Relaxed structures: amorphous In74Sn26 oxide

A learned potential made each cell by melting and quenching, and DFT then relaxed it at 0 K.

A cell of the glass, with its volume free (In28O62Sn10), relaxed in r2SCAN+rVV10:
100
Lattice="10.9927 0 0 0 10.9927 0 0 0 10.9927" pbc="T T T"
O 3.89 7.229 0.288
O 0.755 0.288 0.433
In 7.696 2.343 0.404
O 1.622 8.431 0.451
In 6.81 5.946 0.642
O 9.6 7.939 0.736
O 6.598 0.621 0.782
In 4.483 3.686 0.84
In 10.021 5.875 0.875
Sn 10.969 9.407 0.974
O 9.247 10.507 0.967
Sn 2.295 6.527 1.306
In 10.707 2.035 1.392
O 6.596 3.854 1.363
In 5.111 8.618 1.38
In 2.784 0.696 1.584
O 10.249 4.014 1.802
O 3.365 4.86 2.046
O 4.39 2 2.121
O 8.729 1.998 2.283
O 8.33 5.959 2.273
O 0.541 6.433 2.291
O 3.703 9.968 2.335
O 5.81 6.776 2.42
In 7.897 0.052 2.472
O 1.358 1.687 2.677
In 8.333 3.966 2.929
O 6.738 9.299 2.927
O 0.819 9.586 2.862
O 3.115 7.292 2.963
In 7.571 7.431 3.494
In 4.456 5.66 3.564
Sn 2.672 9.007 3.825
O 6.751 1.057 4.009
Sn 5.118 2.22 3.977
O 6.193 4.024 4.088
O 9.384 10.73 4.059
In 0.113 6.245 4.34
O 9.487 7.791 4.4
O 3.404 3.158 4.455
Sn 10.776 9.419 4.59
In 1.75 1.734 4.704
O 4.466 8.745 4.719
O 9.142 4.848 4.765
In 5.947 10.211 4.784
O 1.215 7.982 4.999
O 4.454 0.655 5.172
O 2.035 10.549 5.168
O 10.747 1.853 5.26
O 0.935 4.609 5.394
O 3.812 5.896 5.471
O 6.882 6.851 5.533
Sn 10.255 3.619 5.933
In 7.041 4.598 5.935
In 8.972 0.585 5.96
O 7.511 9.963 6.083
O 8.351 2.738 6.271
In 3.07 4.108 6.287
In 4.803 7.462 6.302
In 8.523 8.182 6.467
O 10.301 9.613 6.529
O 2.421 2.011 6.781
Sn 3.41 10.964 6.801
O 5.181 3.91 6.939
O 10.087 6.907 7.16
O 4.703 9.352 7.311
O 9.652 0.988 7.881
O 10.329 4.063 7.932
O 7.534 4.669 7.988
In 0.384 8.39 7.96
O 4.556 0.945 8.132
O 2.527 4.797 8.167
O 5.184 6.87 8.261
O 1.893 10.732 8.335
In 8.724 2.709 8.486
O 7.888 7.852 8.492
O 2.281 7.902 8.59
Sn 5.745 3.934 8.821
In 8.988 6.02 8.754
In 2.84 1.844 8.963
Sn 5.984 8.601 8.961
O 7.084 10.274 9.217
Sn 0.897 4.487 9.29
In 10.93 0.605 9.419
O 6.881 2.372 9.4
In 3.494 6.317 9.418
O 10.518 9.494 9.615
O 1.071 2.552 9.722
O 10.833 6.067 9.825
O 4.363 2.878 9.94
In 5.505 0.541 9.99
In 2.675 9.508 9.959
O 5.297 5.203 10.293
O 4.722 9.467 10.28
O 9.555 2.108 10.447
In 8.466 9.222 10.411
O 3.33 0.537 10.624
O 8.407 5.154 10.557
O 2.16 5.181 10.744
O 6.727 7.986 10.965
